Relaxed structures from a DFT study of gaseous MoF(OH); name: fluoro(hydroxo)molybdenum

They can include metastable forms and fragments. An ion may have rearranged or come apart. Learned potentials proposed many of the starting structures.

The neutral form of MoF(OH) (1 F, 1 H, 1 Mo and 1 O atoms, quintet), relaxed in ωB97X-D3(BJ):
4
pbc="F F F"
Mo -0.42 0.125 -0.726
F -1.8 1.393 -0.456
O 1.117 -0.451 0.222
H 1.103 -1.066 0.96

The cation of MoF(OH) (1 F, 1 H, 1 Mo and 1 O atoms, charge +1, quartet), relaxed in ωB97X-D3(BJ):
4
pbc="F F F"
Mo -0.291 0.408 -0.649
F -1.864 1.274 -0.514
O 0.903 -0.599 0.198
H 1.252 -1.083 0.964

The anion of MoF(OH) (1 F, 1 H, 1 Mo and 1 O atoms, charge -1, sextet), relaxed in ωB97X-D3(BJ):
4
pbc="F F F"
Mo -0.495 0.39 -0.177
F -2.137 1.557 -0.64
O 1.302 -0.63 0.074
H 1.33 -1.317 0.743
